Relaxed point defects in MgTi2O5 (Cmcm)

Each is one defect in a periodic cell, named by the atoms that it adds and removes. Nearby atoms may have rearranged, and its site needn't be the most stable one. Unless it was free, the lattice is the bulk crystal's, which may come from another functional.

Ti in place of one O atom (Mg10O49Ti21, charge +2), loosely relaxed in r2SCAN:
80
Lattice="0 -9.7248 0 0 0 10.0149 -9.3214 -4.8624 0" pbc="T T T"
O -7.533 -6.734 0.601
O -1.784 -1.865 0.609
O -5.576 -11.559 0.657
Ti -7.413 -11.081 0.683
Ti -3.683 -11.068 0.691
O -3.749 -6.699 0.667
Ti -5.647 -6.198 0.693
Ti -1.917 -6.215 0.67
Ti -0.002 -1.141 0.782
O -7.561 -9.302 1.106
O -1.733 -4.439 1.105
O -3.661 -9.307 1.165
O -0.016 -9.144 1.199
O -5.669 -4.446 1.171
O -7.523 -11.809 2.494
Mg -7.487 -7.884 2.516
Mg -3.72 -7.838 2.524
O -5.624 -7.019 2.522
O -1.803 -6.946 2.5
Mg -5.606 -2.976 2.526
Mg -1.832 -3.02 2.514
O -3.702 -2.161 2.518
Mg -0.003 -7.824 2.605
O -9.318 -6.949 2.586
O -9.317 -14.135 3.93
O -7.406 -9.278 3.941
O -3.66 -9.291 3.88
O -5.663 -4.43 3.882
O -1.917 -4.419 3.94
Ti -3.734 -11.042 4.329
Ti -5.58 -6.183 4.332
Ti -1.842 -6.159 4.35
O -9.319 -11.566 4.371
O -5.627 -11.539 4.376
Ti -7.473 -11.014 4.366
O -3.697 -6.678 4.38
Ti -9.318 -6.183 4.395
O -1.86 -1.834 4.444
O -7.462 -6.696 4.454
Ti -0.001 -8.416 5.635
O -5.57 -7.952 5.6
O -3.753 -3.09 5.597
O -7.461 -12.747 5.698
Ti -3.748 -8.475 5.682
Ti -7.45 -8.349 5.725
O -1.858 -7.881 5.69
Ti -5.58 -3.615 5.679
Ti -1.88 -3.489 5.72
O -0.002 -2.991 5.724
O -3.792 -10.22 6.137
O -5.524 -5.357 6.142
O -0.003 -0.386 6.212
O -7.796 -10.136 6.266
O -1.521 -5.268 6.271
O -5.552 -12.543 7.53
Mg -7.331 -11.761 7.502
Mg -3.771 -11.625 7.531
O -3.766 -7.682 7.524
O -7.38 -7.531 7.479
Mg -1.99 -6.901 7.497
Mg -5.547 -6.764 7.536
O -1.942 -2.672 7.477
Mg -0.002 -1.836 7.539
O 0.001 -7.303 7.616
Ti -0.004 -5.08 7.812
O -7.62 -10.289 8.843
O -1.696 -5.434 8.846
O -3.752 -10.221 8.92
O -5.558 -5.356 8.924
O -9.32 -8.248 8.976
O -9.314 -5.362 8.991
Ti 0 -8.385 9.323
O -7.457 -12.791 9.413
Ti -3.739 -8.478 9.406
Ti -7.438 -8.439 9.368
O -5.585 -7.949 9.418
O -1.866 -7.922 9.416
Ti -5.583 -3.609 9.399
Ti -1.884 -3.577 9.368
O -3.733 -3.083 9.431

Ti in place of one O atom (Mg10O49Ti21, charge +4, atomic moments summing to 1.6 μB), loosely relaxed in r2SCAN:
80
Lattice="0 -9.7248 0 0 0 10.0149 -9.3214 -4.8624 0" pbc="T T T"
O -5.554 -11.516 0.65
O -7.557 -6.738 0.572
O -1.762 -1.872 0.573
Ti -7.34 -11.078 0.703
Ti -3.654 -11.039 0.72
O -3.77 -6.654 0.655
Ti -5.673 -6.169 0.718
Ti -1.987 -6.215 0.698
Ti 0 -1.142 0.828
O -7.499 -9.292 1.1
O -1.806 -4.431 1.1
O -3.627 -9.286 1.162
O -0.009 -9.111 1.155
O -5.695 -4.423 1.165
O -7.543 -11.806 2.455
Mg -7.482 -7.891 2.532
Mg -3.731 -7.843 2.534
O -5.633 -7.004 2.508
O -1.78 -6.943 2.454
Mg -5.592 -2.98 2.536
Mg -1.838 -3.029 2.532
O -3.688 -2.144 2.506
Mg -0.001 -7.86 2.633
O -9.32 -6.935 2.569
O -7.4 -9.287 3.944
O -3.66 -9.294 3.886
O 0 -9.291 3.94
O -5.664 -4.432 3.887
O -1.924 -4.427 3.944
Ti -3.745 -11.043 4.34
Ti -5.57 -6.183 4.339
O -9.32 -11.583 4.359
O -5.635 -11.545 4.355
Ti -7.48 -11.018 4.378
O -3.685 -6.684 4.357
Ti -9.319 -6.19 4.428
Ti -1.836 -6.16 4.374
O -7.462 -6.713 4.455
O -1.859 -1.853 4.451
Ti -0.001 -8.419 5.639
O -5.558 -7.946 5.603
O -3.763 -3.084 5.603
O -7.462 -12.744 5.706
Ti -3.734 -8.485 5.672
Ti -7.428 -8.34 5.7
O -1.859 -7.879 5.702
Ti -5.592 -3.624 5.669
Ti -1.899 -3.481 5.697
O -0.001 -3.005 5.747
O -3.787 -10.226 6.138
O -5.527 -5.362 6.139
O -0.001 -0.396 6.219
O -7.808 -10.14 6.254
O -1.509 -5.278 6.254
Mg -7.325 -11.745 7.509
Mg -3.771 -11.633 7.53
O -3.762 -7.691 7.549
O -7.371 -7.598 7.497
Mg -1.997 -6.885 7.508
Mg -5.548 -6.771 7.531
O -1.95 -2.739 7.499
Mg 0 -1.858 7.534
O -5.558 -12.552 7.553
O 0 -7.292 7.611
Ti -0.001 -5.088 7.706
O -7.665 -10.248 8.845
O -1.66 -5.386 8.846
O -3.727 -10.225 8.92
O -9.32 -8.266 8.947
O -5.591 -5.359 8.921
O -9.318 -5.364 8.972
Ti -0.001 -8.444 9.289
Ti -3.736 -8.489 9.373
Ti -7.419 -8.417 9.387
O -5.589 -7.965 9.446
Ti -5.586 -3.62 9.368
Ti -1.901 -3.554 9.384
O -7.484 -12.743 9.457
O -1.84 -7.875 9.457
O -3.731 -3.104 9.457

Ti in place of one O atom (Mg10O49Ti21, charge +6), loosely relaxed in r2SCAN:
80
Lattice="0 -9.7248 0 0 0 10.0149 -9.3214 -4.8624 0" pbc="T T T"
Ti -7.63 -11.031 0.632
Ti -3.968 -11.007 0.619
O -0.096 -6.618 0.575
Ti -5.562 -6.084 0.557
Ti -9.188 -6.038 0.582
O -5.711 -11.472 0.652
O -3.792 -6.673 0.663
O -7.461 -6.603 0.708
Ti -1.938 -6.09 0.689
O -1.929 -4.294 1.036
O -0.097 -9.208 1.103
O -5.586 -4.379 1.093
O -7.368 -9.184 1.233
O -4.178 -9.243 1.166
O -0.098 -2.142 2.336
O -3.608 -2.013 2.303
O -7.56 -11.748 2.454
Mg -0.082 -7.794 2.493
Ti -7.619 -7.703 2.501
Mg -3.679 -7.734 2.477
O -5.751 -7.213 2.512
O -1.891 -6.896 2.477
Mg -5.649 -3.004 2.481
Mg -5.632 -9.566 2.631
Mg -1.921 -3.051 2.56
O -7.38 -9.191 3.742
O -3.981 -9.234 3.805
O -0.081 -9.214 3.866
O -5.641 -4.393 3.879
O -1.934 -4.412 3.885
O -5.612 -11.361 4.057
O -7.578 -6.67 4.216
O -3.82 -6.669 4.32
O -1.91 -1.794 4.303
Ti -7.548 -11.072 4.354
Ti -3.729 -10.993 4.381
O -0.058 -6.643 4.383
Ti -5.645 -6.138 4.367
Ti -1.935 -6.146 4.35
Ti -0.118 -1.199 4.4
O -7.461 -12.673 5.551
O -1.946 -7.895 5.602
O -5.703 -7.835 5.621
O -3.818 -2.978 5.554
O -0.069 -3.024 5.575
Ti -7.557 -8.375 5.686
Ti -3.823 -8.37 5.659
Ti -0.072 -8.357 5.657
Ti -5.631 -3.577 5.67
Ti -1.936 -3.579 5.659
O -7.515 -10.132 6.062
O -3.74 -10.145 6.087
O -5.694 -5.308 6.132
O -1.969 -5.315 6.129
O -0.042 -0.415 6.115
O -5.624 -12.433 7.521
Mg -7.506 -11.545 7.494
Mg -3.744 -11.544 7.504
O -7.59 -7.595 7.507
O -3.824 -7.648 7.498
O -0.045 -7.587 7.481
Mg -5.679 -6.759 7.495
Mg -1.951 -6.788 7.467
O -1.93 -2.754 7.46
Mg -0.118 -1.842 7.491
O -1.977 -5.368 8.828
O -5.643 -5.276 8.846
O -7.601 -10.097 8.905
O -3.505 -10.145 8.943
O -0.05 -0.404 8.859
Ti -1.943 -3.658 9.195
Ti -7.534 -8.356 9.286
Ti -3.791 -8.392 9.323
Ti -0.1 -8.35 9.292
O -5.698 -7.851 9.337
Ti -5.653 -3.509 9.291
O -7.514 -12.69 9.419
O -1.951 -7.866 9.415
O -3.725 -2.934 9.452
O -0.161 -2.898 9.502

Ti in place of one O atom (Mg10O49Ti21, charge +3, atomic moments summing to 0.9 μB), loosely relaxed in r2SCAN:
80
Lattice="0 -9.7248 0 0 0 10.0149 -9.3214 -4.8624 0" pbc="T T T"
O -5.575 -11.551 0.645
O -7.537 -6.744 0.587
O -1.78 -1.876 0.59
Ti -7.413 -11.09 0.695
Ti -3.695 -11.055 0.706
O -3.75 -6.694 0.652
Ti -5.636 -6.184 0.706
Ti -1.917 -6.224 0.684
Ti -0.002 -1.141 0.787
O -7.525 -9.301 1.104
O -1.76 -4.438 1.101
O -3.657 -9.3 1.166
O -0.023 -9.138 1.188
O -5.666 -4.437 1.169
O -7.529 -11.81 2.48
Mg -7.482 -7.884 2.524
Mg -3.72 -7.837 2.528
O -5.623 -7.011 2.515
O -1.798 -6.943 2.484
Mg -5.603 -2.974 2.53
Mg -1.838 -3.022 2.521
O -3.7 -2.153 2.512
Mg -0.004 -7.834 2.608
O -9.319 -6.948 2.579
O -9.32 -14.141 3.93
O -7.402 -9.284 3.942
O -3.661 -9.29 3.884
O -5.661 -4.428 3.886
O -1.924 -4.422 3.942
Ti -3.74 -11.04 4.333
Ti -5.575 -6.181 4.335
O -9.32 -11.571 4.362
O -5.632 -11.543 4.374
Ti -7.478 -11.018 4.373
O -7.458 -6.7 4.449
O -3.691 -6.682 4.379
Ti -9.319 -6.193 4.397
Ti -1.839 -6.16 4.364
O -1.864 -1.839 4.443
Ti -0.001 -8.426 5.624
O -5.57 -7.949 5.601
O -3.753 -3.087 5.604
O -7.463 -12.743 5.711
Ti -3.743 -8.476 5.68
Ti -7.443 -8.343 5.706
O -1.855 -7.877 5.704
Ti -5.584 -3.62 5.674
Ti -1.887 -3.486 5.702
O -0.003 -2.982 5.712
O -3.789 -10.222 6.137
O -5.53 -5.36 6.141
O -0.002 -0.39 6.216
O -7.81 -10.131 6.258
O -1.506 -5.267 6.26
O -5.545 -12.549 7.542
Mg -7.314 -11.747 7.505
Mg -3.761 -11.629 7.528
O -3.774 -7.687 7.533
O -7.389 -7.583 7.493
Mg -2.008 -6.885 7.501
Mg -5.558 -6.77 7.532
Mg -9.32 -6.71 7.538
O -1.933 -2.723 7.498
O 0.001 -7.262 7.636
Ti 0.001 -5.121 7.779
O -7.602 -10.245 8.834
O -1.717 -5.382 8.836
O -3.733 -10.227 8.924
O -5.583 -5.361 8.924
O -9.318 -8.286 8.964
O -9.314 -5.363 8.987
Ti -0.001 -8.39 9.319
O -7.462 -12.769 9.419
Ti -3.726 -8.481 9.395
Ti -7.412 -8.418 9.398
O -5.591 -7.96 9.428
O -1.862 -7.897 9.415
Ti -5.595 -3.614 9.384
Ti -1.905 -3.549 9.394
O -3.728 -3.103 9.445

Ti in place of one O atom (Mg10O49Ti21, charge +5, atomic moments summing to 0.7 μB), loosely relaxed in r2SCAN:
80
Lattice="0 -9.7248 0 0 0 10.0149 -9.3214 -4.8624 0" pbc="T T T"
Ti -7.601 -11.05 0.621
Ti -3.878 -11.019 0.622
O -0.089 -6.596 0.581
Ti -5.61 -6.108 0.575
Ti -0.013 -1.202 0.564
O -5.673 -11.488 0.658
O -7.513 -6.667 0.718
O -3.805 -6.657 0.661
Ti -1.94 -6.074 0.673
O -0.136 -9.199 1.091
O -5.615 -4.394 1.105
O -1.933 -4.293 1.055
O -7.329 -9.211 1.232
O -4.135 -9.249 1.168
O -0.08 -2.168 2.413
O -3.656 -2.024 2.368
O -7.552 -11.764 2.457
Mg -0.084 -7.79 2.482
Ti -7.624 -7.698 2.481
Mg -3.68 -7.726 2.473
O -5.738 -7.182 2.51
O -1.892 -6.89 2.48
Mg -5.638 -2.998 2.481
Mg -1.924 -3.011 2.545
Mg -5.626 -9.592 2.601
O -7.365 -9.197 3.738
O -3.987 -9.232 3.803
O -0.08 -9.214 3.858
O -5.638 -4.388 3.881
O -1.932 -4.391 3.878
O -5.626 -11.359 4.081
O -7.557 -6.672 4.221
Ti -7.547 -11.067 4.347
O -3.81 -6.658 4.319
Ti -1.929 -6.13 4.336
O -1.909 -1.777 4.324
Ti -3.736 -10.995 4.371
O -0.059 -6.638 4.381
Ti -5.637 -6.135 4.357
Ti -0.103 -1.201 4.383
O -7.466 -12.675 5.549
O -1.944 -7.89 5.594
O -5.692 -7.831 5.614
O -3.82 -2.976 5.557
O -0.061 -3.023 5.581
Ti -7.544 -8.375 5.681
Ti -3.817 -8.366 5.664
Ti -0.072 -8.357 5.665
Ti -5.637 -3.575 5.681
Ti -1.933 -3.567 5.66
O -7.517 -10.132 6.063
O -3.749 -10.138 6.089
O -5.69 -5.306 6.135
O -1.964 -5.305 6.127
O -0.018 -0.415 6.11
O -5.637 -12.44 7.516
Mg -7.512 -11.553 7.493
Mg -3.759 -11.547 7.502
O -7.562 -7.598 7.497
O -3.817 -7.628 7.491
O -0.049 -7.584 7.474
Mg -5.671 -6.75 7.499
Mg -1.945 -6.766 7.477
O -1.933 -2.737 7.46
Mg -0.1 -1.856 7.478
O -1.967 -5.335 8.84
O -0.097 -0.411 8.841
O -7.572 -10.114 8.903
O -3.551 -10.135 8.92
O -5.674 -5.28 8.86
Ti -1.926 -3.607 9.221
Ti -7.528 -8.366 9.292
Ti -3.794 -8.387 9.328
Ti -0.108 -8.369 9.315
O -5.687 -7.849 9.337
Ti -5.649 -3.513 9.314
O -7.522 -12.699 9.417
O -1.954 -7.852 9.404
O -0.106 -2.961 9.436
O -3.747 -2.947 9.428

Ti in place of one Mg atom (Mg19O100Ti41, charge +2), loosely relaxed in r2SCAN:
160
Lattice="-5.5929 4.8624 10.0149 -7.4571 0 -10.0149 -3.7286 -9.7248 10.0149" pbc="T T T"
O -7.459 0.487 -6.213
Ti -7.458 -1.336 -5.675
O -9.319 -1.812 -5.642
O -7.457 -3.021 -4.402
O -9.316 1.819 -4.378
Ti -9.327 -3.572 -4.341
Ti -7.458 1.317 -4.299
O -9.315 -5.318 -3.875
O -3.73 -0.462 -3.872
O -7.456 -0.444 -3.912
O -9.317 -2.752 -2.502
O -5.597 -2.753 -2.507
Mg -7.454 -1.896 -2.512
O -11.188 2.111 -2.503
O -9.346 -5.322 -1.135
O -11.19 -0.457 -1.135
O -7.457 -0.455 -1.139
O -3.729 -0.462 -1.137
Ti -5.593 -3.569 -0.674
Ti -9.321 -3.538 -0.674
Ti -11.181 1.289 -0.672
Ti -7.455 1.286 -0.653
O -11.185 -3.042 -0.627
O -7.458 -3.046 -0.626
O -9.319 1.819 -0.625
O -5.588 1.82 -0.619
Ti -9.292 -6.138 0.607
O -9.323 -1.828 0.619
O -5.596 -1.818 0.623
O -1.86 -1.812 0.632
O -11.189 3.052 0.634
O -11.185 -6.721 0.707
O -7.473 -6.675 0.668
Ti -11.186 -1.29 0.674
Ti -7.456 -1.3 0.671
Ti -3.736 -1.303 0.671
Ti -13.05 3.528 0.666
Ti -9.316 3.563 0.677
O -9.315 -4.415 1.134
O -5.586 -4.403 1.135
O -11.185 0.46 1.133
O -7.459 0.456 1.133
O -3.732 0.452 1.128
O -11.186 -9.237 1.204
Ti -11.186 -7.827 2.503
Mg -7.448 -7.839 2.505
O -9.412 -7.098 2.505
Mg -13.05 -2.96 2.503
Mg -9.321 -2.959 2.504
Mg -5.596 -2.954 2.502
Mg -1.874 -2.959 2.501
O -11.186 -2.111 2.503
O -7.46 -2.109 2.501
O -3.731 -2.112 2.502
Mg -11.177 1.903 2.504
Mg -7.458 1.902 2.505
Mg -3.736 1.882 2.503
O -9.32 2.747 2.504
O -5.594 2.741 2.506
O -13.05 2.76 2.503
O -13.057 -4.416 3.875
O -9.317 -4.415 3.875
O -5.585 -4.403 3.87
O -11.187 0.46 3.873
O -7.458 0.46 3.874
O -3.731 0.452 3.877
O -11.185 -6.721 4.3
O -7.472 -6.674 4.339
Ti -5.582 -6.154 4.324
Ti -11.184 -1.289 4.333
Ti -7.456 -1.289 4.335
Ti -3.738 -1.301 4.333
Ti -9.317 3.56 4.335
Ti -13.076 -6.141 4.401
Ti -9.292 -6.139 4.4
O -13.049 -1.828 4.385
O -9.323 -1.827 4.386
O -5.597 -1.819 4.381
O -11.19 3.05 4.373
O -7.454 3.05 4.38
O -9.328 -7.904 5.634
O -5.599 -7.909 5.628
O -11.188 -3.042 5.633
O -7.458 -3.049 5.636
O -3.726 -3.048 5.634
O -9.32 1.816 5.631
O -5.584 1.821 5.623
Ti -7.456 -8.443 5.681
Ti -5.593 -3.57 5.673
Ti -13.051 -3.539 5.679
Ti -9.322 -3.538 5.682
Ti -11.177 1.289 5.681
Ti -7.453 1.29 5.68
Ti -3.735 1.282 5.682
O -13.025 -5.322 6.141
O -9.347 -5.321 6.143
O -5.607 -5.323 6.13
O -11.187 -0.458 6.144
O -7.454 -0.459 6.141
O -3.73 -0.461 6.142
O -11.183 -7.613 7.505
O -7.459 -7.614 7.511
O -3.733 -7.612 7.516
Mg -13.055 -6.774 7.524
Mg -9.314 -6.768 7.528
Mg -5.603 -6.769 7.494
O -13.054 -2.754 7.507
O -9.327 -2.753 7.509
O -5.593 -2.756 7.516
Mg -14.914 -1.907 7.497
Mg -11.19 -1.903 7.518
Mg -7.459 -1.905 7.51
Mg -3.728 -1.905 7.508
O -7.448 2.111 7.512
Mg -9.32 2.949 7.51
Mg -5.59 2.965 7.516
O -13.05 -5.322 8.881
O -9.309 -5.321 8.892
O -5.569 -5.322 8.879
O -11.202 -0.462 8.889
O -7.452 -0.458 8.878
O -5.593 4.419 8.916
Ti -7.462 -8.444 9.341
Ti -3.731 -8.407 9.305
Ti -13.047 -3.579 9.346
Ti -9.327 -3.567 9.349
Ti -5.595 -3.539 9.34
Ti -7.463 1.289 9.339
O -5.589 -7.904 9.389
O -14.921 -3.042 9.385
O -11.196 -3.046 9.395
O -7.46 -3.048 9.388
O -9.319 1.814 9.387
O -5.591 1.842 9.409
O -11.183 -6.675 10.646
Ti -5.62 -6.138 10.622
O -9.32 -1.813 10.641
O -5.592 -1.829 10.636
O -7.441 -6.674 10.684
Ti -9.328 -6.152 10.698
Ti -11.174 -1.29 10.694
Ti -7.456 -1.289 10.686
O -13.054 -4.408 11.146
O -5.598 -4.415 11.148
O -7.45 0.46 11.146
O -9.328 -4.402 11.153
O -5.502 -7.099 12.517
Mg -9.317 -2.954 12.518
O -11.182 -2.119 12.518
O -7.453 -2.108 12.518
O -13.052 -4.41 13.894
O -9.328 -4.407 13.887
O -7.452 0.461 13.887
Ti -9.329 -6.163 14.344
Ti -7.454 -1.29 14.344
O -7.439 -6.676 14.354
O -9.319 -1.813 14.392
O -7.462 -3.047 15.65
Ti -9.327 -3.574 15.674
O -9.308 -5.321 16.152

Mg in place of one Ti atom (Mg21O100Ti39, charge -2), relaxed in r2SCAN:
160
Lattice="-5.5929 4.8624 10.0149 -7.4571 0 -10.0149 -3.7286 -9.7248 10.0149" pbc="T T T"
O -7.457 0.448 -6.216
O -9.328 -1.845 -5.648
Ti -7.457 -1.185 -5.588
O -7.456 -3.174 -4.364
O -9.383 1.895 -4.389
Ti -9.307 -3.569 -4.35
Mg -7.457 1.337 -4.337
O -9.351 -5.332 -3.886
O -7.457 -0.57 -3.894
O -3.76 -0.45 -3.886
O -9.326 -2.756 -2.505
O -5.591 -2.755 -2.507
Mg -7.458 -1.903 -2.506
O -11.201 2.117 -2.49
O -9.32 -5.32 -1.142
O -11.185 -0.457 -1.136
O -7.458 -0.452 -1.13
O -3.736 -0.454 -1.143
Ti -9.318 -3.569 -0.68
Ti -5.598 -3.563 -0.683
Ti -11.188 1.305 -0.68
Ti -7.457 1.33 -0.731
O -7.459 -3.057 -0.636
O -11.183 -3.047 -0.629
O -9.337 1.81 -0.604
O -5.574 1.814 -0.602
O -11.18 -6.664 0.625
O -7.451 -6.674 0.612
O -9.318 -1.812 0.623
O -5.596 -1.814 0.614
O -1.88 -1.813 0.599
O -11.184 3.053 0.601
Ti -9.32 -6.16 0.674
Ti -11.179 -1.288 0.669
Ti -7.455 -1.259 0.664
Ti -3.73 -1.291 0.67
Ti -13.054 3.549 0.709
Ti -9.326 3.561 0.665
O -11.184 -9.261 1.112
O -9.317 -4.406 1.131
O -5.592 -4.406 1.129
O -11.192 0.457 1.137
O -7.455 0.461 1.149
O -3.716 0.46 1.133
O -13.056 2.717 2.436
Mg -11.182 -7.824 2.51
Mg -7.448 -7.816 2.492
O -9.308 -6.98 2.487
Mg -13.047 -2.96 2.502
Mg -9.309 -2.958 2.5
Mg -5.589 -2.948 2.495
Mg -1.855 -2.944 2.508
O -11.18 -2.129 2.497
O -7.449 -2.115 2.505
O -3.731 -2.112 2.49
Mg -11.205 1.92 2.506
Mg -7.468 1.914 2.493
Mg -3.734 1.915 2.496
O -5.605 2.748 2.487
O -9.326 2.752 2.485
O -13.071 -4.398 3.879
O -9.292 -4.398 3.879
O -5.584 -4.397 3.867
O -11.162 0.448 3.858
O -7.45 0.463 3.867
O -3.733 0.461 3.861
O -7.434 -6.664 4.334
O -11.184 -6.597 4.32
Ti -13.036 -6.178 4.349
Ti -9.334 -6.179 4.348
Ti -5.593 -6.155 4.331
Ti -11.174 -1.295 4.332
Ti -7.444 -1.29 4.33
Ti -3.703 -1.287 4.346
Ti -9.347 3.572 4.345
O -13.047 -1.801 4.367
O -9.311 -1.808 4.366
O -5.583 -1.811 4.376
O -11.181 3.015 4.364
O -7.47 3.045 4.365
O -5.592 -7.885 5.627
O -9.259 -7.831 5.624
O -11.182 -3.046 5.626
O -7.449 -3.032 5.636
O -3.733 -3.042 5.643
O -9.314 1.819 5.641
O -5.597 1.842 5.631
Ti -7.495 -8.407 5.654
Ti -13.053 -3.567 5.655
Ti -9.314 -3.566 5.654
Ti -5.583 -3.557 5.668
Ti -11.194 1.293 5.663
Ti -7.451 1.307 5.667
Ti -3.692 1.322 5.654
O -13.049 -5.301 6.146
O -9.315 -5.301 6.145
O -5.59 -5.311 6.135
O -11.152 -0.469 6.128
O -7.443 -0.449 6.136
O -3.698 -0.448 6.13
O -7.441 -7.605 7.524
O -3.728 -7.605 7.501
Mg -13.045 -6.777 7.491
Mg -9.325 -6.777 7.49
Mg -5.587 -6.767 7.504
O -13.049 -2.734 7.505
O -9.316 -2.737 7.509
O -5.59 -2.735 7.511
Mg -14.917 -1.91 7.505
Mg -11.182 -1.91 7.502
Mg -7.455 -1.9 7.504
Mg -3.721 -1.896 7.501
O -7.46 2.123 7.511
Mg -9.328 2.963 7.498
Mg -5.596 2.959 7.505
O -11.184 -7.546 7.602
O -13.064 -5.32 8.866
O -9.303 -5.321 8.868
O -5.588 -5.315 8.872
O -11.182 -0.458 8.871
O -7.452 -0.453 8.876
O -5.6 4.405 8.861
Ti -3.729 -8.451 9.338
Ti -7.453 -8.425 9.332
Ti -13.053 -3.572 9.329
Ti -9.317 -3.57 9.328
Ti -5.587 -3.568 9.338
Ti -7.461 1.305 9.34
O -5.585 -7.901 9.395
O -11.182 -3.053 9.377
O -14.913 -3.046 9.382
O -7.452 -3.047 9.383
O -9.328 1.814 9.38
O -5.603 1.813 9.397
O -11.186 -6.671 10.62
O -7.452 -6.669 10.638
O -9.317 -1.814 10.625
O -5.59 -1.81 10.637
Ti -9.322 -6.163 10.674
Ti -5.585 -6.162 10.692
Ti -11.183 -1.293 10.675
Ti -7.454 -1.292 10.68
O -13.043 -4.402 11.136
O -9.322 -4.405 11.137
O -5.588 -4.403 11.144
O -7.472 0.459 11.146
O -5.598 -6.977 12.504
Mg -9.317 -2.958 12.505
O -11.173 -2.116 12.499
O -7.455 -2.123 12.505
O -13.047 -4.404 13.874
O -9.336 -4.401 13.879
O -7.481 0.447 13.874
Ti -9.331 -6.157 14.346
Ti -7.46 -1.296 14.35
O -7.48 -6.661 14.352
O -9.32 -1.82 14.373
O -7.461 -3.046 15.643
Ti -9.336 -3.559 15.682
O -9.336 -5.311 16.148
